Relaxed structures from a DFT study of a C dangling bond (backed by three Si, a C adatom over a second-layer C) near the interface of SiO2 on the polar faces of 4H-SiC (model 2)

They can include metastable forms and reference structures, such as a clean host or a free molecule. Learned potentials proposed many of the starting structures, and made any amorphous part.

A periodic cell (C182H15O124Si238, net moment 1 μB), relaxed in HSE06:
559
Lattice="10.6704 11.089 0 -11.524 11.089 0 -0.5752 0.4311 25.8088" pbc="T T T"
C -2.28 4.261 0.746
C 2.791 5.805 0.735
C -4.025 10.176 0.676
C 7.072 10.176 0.676
C -6.978 10.984 0.693
C 4.119 10.984 0.693
C -9.938 11.713 0.693
C 1.159 11.713 0.693
C -1.844 12.409 0.672
C 9.253 12.409 0.672
C -7.838 13.962 0.717
C 3.259 13.962 0.717
C -2.707 15.351 0.746
C -5.706 16.162 0.708
C 5.391 16.162 0.709
C 2.364 16.894 0.734
C 0.7 3.565 0.821
C -0.187 6.511 0.788
C -3.141 7.255 0.784
C -6.136 7.998 0.77
C 4.961 7.998 0.77
C 1.959 8.741 0.789
C -0.998 9.477 0.789
C -4.84 13.156 0.782
C 6.257 13.156 0.782
C 0.274 14.654 0.82
C -0.614 17.6 0.788
C -3.568 18.344 0.785
C 1.532 19.829 0.788
C -1.425 20.565 0.79
Si -7.418 9.232 1.323
Si 3.68 9.232 1.324
Si -2.292 10.698 1.307
Si 8.805 10.698 1.307
Si -8.258 12.227 1.348
Si 2.839 12.227 1.349
Si -6.124 14.407 1.332
Si 4.973 14.406 1.332
Si 0.281 1.827 1.356
Si 2.401 4.077 1.392
Si -0.592 4.782 1.414
Si -3.552 5.527 1.355
Si 4.51 6.291 1.357
Si 1.524 7.027 1.394
Si -1.446 7.758 1.389
Si -4.435 8.465 1.378
Si 6.662 8.465 1.378
Si -10.391 9.993 1.353
Si 0.707 9.993 1.353
Si -5.272 11.442 1.359
Si 5.825 11.442 1.36
Si -0.145 12.916 1.356
Si -3.131 13.633 1.356
Si 7.967 13.633 1.357
Si 1.974 15.166 1.392
Si -1.019 15.871 1.414
Si -3.979 16.616 1.355
Si 4.083 17.38 1.357
Si 1.097 18.116 1.394
Si -1.872 18.847 1.389
C 0.27 1.832 3.248
C -3.571 5.526 3.249
C 4.527 6.275 3.249
C -7.415 9.251 3.229
C 3.683 9.25 3.23
C 0.697 9.99 3.247
C -2.309 10.708 3.216
C 8.787 10.708 3.216
C -5.278 11.442 3.246
C 5.819 11.441 3.247
C -8.26 12.204 3.24
C 2.837 12.203 3.24
C -0.156 12.921 3.248
C -3.136 13.654 3.247
C 7.962 13.654 3.247
C -6.127 14.419 3.23
C 4.97 14.419 3.23
C -3.998 16.615 3.249
C 4.1 17.364 3.248
C 0.27 21.079 3.247
C 2.404 4.064 3.271
C -0.588 4.793 3.288
C 1.544 7.021 3.274
C -1.44 7.755 3.272
C -4.428 8.488 3.263
C 6.669 8.488 3.264
C 1.977 15.153 3.271
C -1.015 15.883 3.288
C 1.116 18.109 3.274
C -1.867 18.844 3.273
Si 0.696 3.559 3.891
Si -2.297 4.291 3.883
Si 2.826 5.787 3.889
Si -0.16 6.525 3.894
Si -3.146 7.255 3.878
Si -6.142 8.006 3.864
Si 4.955 8.005 3.865
Si 1.974 8.756 3.869
Si -1.013 9.487 3.862
Si -4.001 10.213 3.87
Si 7.096 10.213 3.871
Si -6.987 10.964 3.868
Si 4.11 10.964 3.868
Si -9.969 11.702 3.878
Si 1.128 11.702 3.878
Si -1.864 12.425 3.866
Si 9.233 12.425 3.867
Si -4.85 13.176 3.861
Si 6.247 13.175 3.861
Si -7.832 13.925 3.877
Si 3.265 13.925 3.877
Si 0.269 14.648 3.891
Si -2.724 15.38 3.884
Si -5.709 16.135 3.87
Si 5.388 16.135 3.87
Si 2.399 16.876 3.888
Si -0.587 17.614 3.895
Si -3.573 18.344 3.879
Si 1.547 19.845 3.868
Si -1.44 20.576 3.863
C -6.144 8 5.747
C 4.954 8 5.749
C -1.008 9.487 5.748
C -3.998 10.224 5.75
C -4.857 13.182 5.748
C 6.241 13.182 5.749
C -1.435 20.576 5.749
C 0.697 3.562 5.776
C -2.296 4.294 5.764
C 2.826 5.78 5.768
C -0.153 6.522 5.771
C -3.144 7.253 5.758
C 1.973 8.749 5.755
C 7.099 10.223 5.751
C -6.991 10.966 5.753
C 4.106 10.966 5.754
C -9.972 11.704 5.765
C 1.126 11.704 5.765
C -1.859 12.434 5.751
C 9.238 12.434 5.752
C -7.837 13.919 5.767
C 3.26 13.919 5.767
C 0.27 14.651 5.776
C -2.723 15.383 5.766
C -5.711 16.129 5.756
C 5.386 16.129 5.755
C 2.399 16.869 5.767
C -0.58 17.611 5.772
C -3.571 18.342 5.759
C 1.546 19.839 5.753
Si 1.98 2.335 6.405
Si -1.011 3.068 6.4
Si 4.109 4.555 6.402
Si 1.123 5.289 6.408
Si -1.857 6.016 6.383
Si -4.859 6.764 6.373
Si 6.239 6.764 6.375
Si 3.242 7.507 6.379
Si 0.267 8.251 6.389
Si -2.713 8.987 6.367
Si 8.383 8.987 6.369
Si -5.713 9.728 6.367
Si 5.385 9.728 6.369
Si -8.695 10.47 6.393
Si 2.402 10.47 6.394
Si -0.584 11.206 6.393
Si 10.514 11.207 6.394
Si -3.57 11.957 6.371
Si 7.527 11.956 6.373
Si -6.557 12.687 6.394
Si 4.54 12.687 6.394
Si 1.553 13.424 6.405
Si -1.438 14.157 6.4
Si -4.431 14.902 6.397
Si 6.667 14.902 6.397
Si 3.682 15.644 6.401
Si 0.697 16.378 6.408
Si -2.284 17.106 6.385
Si 2.814 18.596 6.376
Si -0.16 19.34 6.39
C -2.713 8.986 8.245
C -5.714 9.724 8.248
C -3.14 20.075 8.248
C -1.008 3.071 8.296
C -4.004 3.818 8.295
C 1.126 5.288 8.305
C -1.843 6.007 8.261
C -4.857 6.76 8.256
C 3.23 7.501 8.257
C 0.266 8.248 8.284
C 5.384 9.724 8.251
C -8.698 10.47 8.288
C 2.399 10.47 8.288
C -11.684 11.206 8.29
C -0.587 11.206 8.289
C -3.567 11.973 8.251
C 7.53 11.971 8.254
C -6.556 12.688 8.292
C 4.541 12.688 8.292
C -9.545 13.425 8.301
C 1.552 13.425 8.301
C -1.435 14.16 8.296
C -4.431 14.907 8.296
C -7.418 15.645 8.299
C 3.679 15.645 8.299
C 0.699 16.376 8.305
C -2.271 17.097 8.265
C -5.284 17.85 8.259
C 2.801 18.59 8.254
C -0.161 19.337 8.284
Si -3.123 7.24 8.829
Si -6.166 7.985 8.837
Si 4.934 7.986 8.842
Si -3.994 10.245 8.821
Si 7.103 10.243 8.826
Si -3.552 18.33 8.834
Si -1.439 1.352 8.917
Si 0.697 3.565 8.931
Si -2.291 4.3 8.92
Si -5.287 5.05 8.922
Si 2.826 5.789 8.932
Si -0.153 6.523 8.921
Si -9.125 8.741 8.906
Si 1.972 8.741 8.906
Si -1.016 9.476 8.902
Si -6.983 10.956 8.898
Si 4.114 10.956 8.898
Si -9.98 11.701 8.92
Si 1.117 11.701 8.92
Si -1.866 12.44 8.917
Si -4.847 13.184 8.919
Si 6.25 13.184 8.919
Si -7.837 13.92 8.925
Si 3.26 13.92 8.925
Si 0.27 14.654 8.931
Si -2.718 15.388 8.92
Si -5.714 16.138 8.923
Si 2.4 16.878 8.932
Si -0.579 17.611 8.921
Si -1.442 20.565 8.902
C -3.115 7.231 10.673
C -6.177 7.973 10.686
C 4.924 7.974 10.695
C 7.107 10.249 10.671
C -3.989 10.252 10.662
C -3.544 18.322 10.681
C -1.441 1.349 10.815
C 0.694 3.571 10.824
C -2.297 4.303 10.817
C -5.291 5.046 10.825
C 2.824 5.794 10.839
C -0.152 6.528 10.821
C -9.117 8.746 10.794
C 1.979 8.746 10.794
C -1.016 9.472 10.793
C -6.977 10.952 10.784
C 4.12 10.953 10.784
C -9.985 11.703 10.812
C 1.112 11.703 10.812
C -1.868 12.437 10.816
C -4.842 13.18 10.82
C 6.255 13.181 10.819
C -7.837 13.921 10.816
C 3.26 13.921 10.815
C 0.268 14.659 10.824
C -2.723 15.391 10.816
C -5.718 16.134 10.826
C 2.399 16.884 10.838
C -0.578 17.617 10.82
C -1.442 20.561 10.794
Si -4.429 8.487 11.094
Si 6.669 8.488 11.112
Si -0.593 4.804 11.449
Si -3.578 5.562 11.412
Si -1.462 7.745 11.417
Si -7.392 9.215 11.4
Si 3.703 9.216 11.4
Si -10.398 9.967 11.428
Si 0.697 9.967 11.428
Si -2.314 10.696 11.397
Si 8.785 10.698 11.396
Si -5.255 11.432 11.397
Si 5.841 11.435 11.396
Si -8.264 12.185 11.415
Si 2.832 12.186 11.415
Si -1.019 15.892 11.448
Si -4.004 16.648 11.412
Si -1.886 18.834 11.416
Si 0.258 1.853 11.464
Si -2.709 2.579 11.478
Si 2.403 4.064 11.465
Si -6.563 6.29 11.467
Si 4.532 6.287 11.467
Si 1.553 7.044 11.474
Si -0.169 12.941 11.464
Si -3.136 13.666 11.477
Si -6.129 14.399 11.467
Si 4.969 14.401 11.466
Si 1.976 15.154 11.464
Si 1.128 18.133 11.473
C -4.434 8.477 12.817
C 6.664 8.476 12.848
C -0.607 4.819 13.337
C -3.595 5.597 13.306
C -1.496 7.745 13.347
C -7.343 9.208 13.301
C 3.748 9.209 13.3
C -10.396 9.965 13.321
C 0.698 9.965 13.321
C -2.337 10.661 13.292
C 8.765 10.664 13.29
C -5.226 11.401 13.302
C 5.869 11.407 13.301
C -8.255 12.17 13.295
C 2.841 12.171 13.294
C -1.032 15.907 13.336
C -4.02 16.68 13.305
C -1.916 18.833 13.345
C 0.242 1.864 13.386
C -2.697 2.582 13.416
C 2.406 4.067 13.364
C -6.554 6.303 13.448
C 4.539 6.297 13.448
C 1.55 7.085 13.393
C -0.185 12.952 13.385
C -3.124 13.668 13.416
C -6.122 14.376 13.389
C 4.975 14.378 13.388
C 1.981 15.158 13.363
C 1.126 18.174 13.392
Si -3.325 7.429 13.833
Si -4.055 9.971 13.814
Si 7.049 9.997 13.813
Si -6.935 10.942 13.835
Si 4.161 10.943 13.836
Si -3.732 18.498 13.832
Si -5.895 8.067 13.854
Si 5.175 8.059 13.854
Si -1.028 9.457 13.87
Si -9.981 11.702 13.907
Si 1.116 11.702 13.907
Si -7.853 13.88 13.949
Si 3.244 13.882 13.949
Si -1.452 20.546 13.871
Si 0.676 3.609 13.989
Si -2.324 4.372 13.958
Si -5.261 5.043 13.951
Si 2.792 5.809 14.028
Si -0.184 6.548 13.951
Si -9.047 8.83 14.006
Si 2.045 8.831 14.007
Si -1.878 12.349 13.996
Si 9.221 12.352 13.998
Si -4.823 13.109 13.978
Si 6.273 13.115 13.978
Si 0.25 14.698 13.988
Si -2.748 15.456 13.959
Si -5.687 16.129 13.955
Si 2.37 16.901 14.028
Si -0.606 17.635 13.95
C -4.419 8.503 15.127
C 6.678 8.502 15.077
H -10.008 11.698 15.373
H 1.088 11.698 15.373
O -1.124 9.437 15.501
O -6.835 10.877 15.462
O 4.26 10.88 15.461
O -1.547 20.526 15.5
O 0.68 3.878 15.63
O -2.487 4.534 15.596
O -5.086 5.05 15.585
O -0.059 6.419 15.587
O -8.857 9.216 15.64
O 2.239 9.218 15.639
O -1.804 11.999 15.624
O 9.292 11.997 15.623
O -4.755 12.965 15.605
O 6.341 12.971 15.605
O -7.935 13.748 15.573
O 3.162 13.751 15.572
O 0.256 14.967 15.629
O -2.912 15.622 15.595
O -5.511 16.136 15.586
O -0.483 17.508 15.585
O 2.493 5.758 15.668
O 2.069 16.848 15.667
H -4.403 8.516 16.211
Si 1.001 5.369 16.252
Si 0.577 16.458 16.25
Si -3.784 4.831 16.53
Si -7.909 10.252 16.495
Si 3.189 10.254 16.496
Si -1.504 10.635 16.491
Si 9.59 10.632 16.492
Si -4.207 15.922 16.532
Si -7.949 13.102 17.044
Si 3.147 13.104 17.043
O -8.591 11.594 17.139
O 2.503 11.597 17.136
Si -4.931 13.207 17.191
Si 6.165 13.207 17.193
O -2.768 10.223 17.438
O 8.329 10.224 17.439
O -3.574 6.077 17.512
O -0.253 10.813 17.49
O -4.489 14.707 17.532
O 6.606 14.709 17.534
O -3.99 17.161 17.516
O -0.68 21.901 17.488
O -7.048 9.523 17.641
O 4.043 9.529 17.645
O -6.454 12.976 17.615
O 4.641 12.979 17.616
O 0.829 5.478 17.849
O 0.404 16.569 17.847
O -8.738 14.148 17.994
O 2.357 14.15 17.994
O -4.009 12.324 18.142
O 7.087 12.326 18.143
O -5.292 7.718 18.477
O 5.794 7.704 18.479
Si -3.172 11.113 18.742
Si 7.925 11.112 18.74
Si -6.593 8.582 18.849
Si 4.504 8.581 18.845
O 0.758 1.814 18.884
Si -4.184 6.629 18.895
O 0.33 12.904 18.89
Si -4.61 17.722 18.89
Si -11.359 11.451 18.962
Si -0.261 11.451 18.965
O -7.799 7.559 19.087
O 3.287 7.57 19.088
Si -9.579 13.853 19.341
Si 1.517 13.856 19.343
Si 0.564 5.402 19.448
Si 0.134 16.495 19.445
O -1.797 11.556 19.461
O 9.3 11.559 19.46
O -2.98 7.424 19.589
O -3.41 18.521 19.589
O -4.751 5.489 19.925
O -0.966 5.75 19.876
O -0.5 8.335 19.939
O -4.037 10.411 19.895
O 7.062 10.415 19.899
O -5.168 16.576 19.926
O -1.395 16.844 19.872
O -0.928 19.428 19.938
O 1.121 3.992 19.959
O -10.443 10.631 20.015
O 0.654 10.628 20.016
O 0.691 15.084 19.958
O -6.329 9.364 20.245
O 4.772 9.361 20.242
O 3.801 5.266 20.307
O 1.426 6.436 20.332
Si -1.582 7.191 20.32
O 3.368 16.348 20.314
O 0.998 17.529 20.328
Si -2.013 18.284 20.317
Si 3.003 6.662 20.374
O -6.2 11.914 20.392
O 4.893 11.911 20.392
O -8.587 13.202 20.427
O 2.51 13.206 20.428
Si 2.574 17.747 20.376
Si -5.392 10.575 20.757
Si 5.705 10.574 20.756
Si 0.181 9.416 20.943
Si -6.286 15.941 20.919
Si 4.806 15.937 20.923
Si -0.246 20.508 20.942
Si -7.166 12.959 21.14
Si 3.93 12.957 21.14
O -6.303 14.335 21.11
O 4.796 14.332 21.112
O -7.614 7.406 21.719
O 3.484 7.405 21.72
O 1.382 8.855 21.842
O 0.956 19.946 21.84
O -1.915 7.419 21.897
O -2.341 18.51 21.895
O -0.978 9.873 21.981
O -1.404 20.964 21.983
O -5.056 10.612 22.346
O 6.038 10.613 22.347
O -5.718 5.438 22.432
O -6.144 16.527 22.43
O -7.534 12.304 22.58
O 3.56 12.304 22.581
Si -8.407 8.425 22.667
Si 2.691 8.424 22.668
Si -1.761 8.745 22.821
Si -2.188 19.835 22.82
O -7.569 9.731 23.099
O 3.527 9.731 23.1
O -3.107 9.371 23.41
O 7.99 9.372 23.409
Si -4.094 10.629 23.645
Si 7.002 10.629 23.645
Si -8.006 11.19 23.642
Si 3.09 11.189 23.643
O -3.365 12.068 23.783
O 7.731 12.068 23.783
O -9.619 11.074 23.883
O 1.478 11.074 23.884
Si -6.023 15.804 23.863
Si 5.074 15.803 23.864
O -4.085 4.202 23.981
O -4.512 15.291 23.982
O -0.418 1.16 24.104
O 2.698 4.943 24.084
O 2.437 7.636 24.052
O -0.883 8.297 24.104
O -0.844 12.249 24.104
O -6.946 14.474 24.061
O 4.151 14.473 24.061
O 2.272 16.032 24.084
O 2.01 18.725 24.051
O -1.311 19.387 24.104
O -1.75 3.368 24.221
O -2.136 6.005 24.234
O -9.626 13.591 24.152
O 1.47 13.591 24.152
O -2.177 14.458 24.221
O -2.564 17.094 24.233
O 0.447 6.027 24.257
O 0.02 17.116 24.257
Si -1.815 1.798 24.613
Si -10.432 12.259 24.644
Si 0.665 12.259 24.645
Si -2.242 12.888 24.613
Si -2.713 4.579 24.713
Si 1.988 6.234 24.708
Si -8.454 14.567 24.68
Si 2.643 14.567 24.68
Si -3.14 15.668 24.713
Si 1.561 17.323 24.708
Si -0.846 6.827 24.77
Si -1.274 17.917 24.769
O -5.876 5.77 25.079
O -4.84 10.377 25.061
O 6.257 10.377 25.062
O -7.38 11.624 25.073
O 3.717 11.624 25.074
O -6.303 16.859 25.078
H 0.121 4.019 25.535
H -3.734 7.711 25.498
H -6.679 8.417 25.485
H 4.419 8.417 25.485
H 1.351 9.157 25.505
H -1.544 9.857 25.508
H -5.421 13.539 25.499
H 5.676 13.538 25.499
H -0.306 15.109 25.535
H -4.161 18.8 25.499
H 0.924 20.246 25.504
H -1.972 20.946 25.508
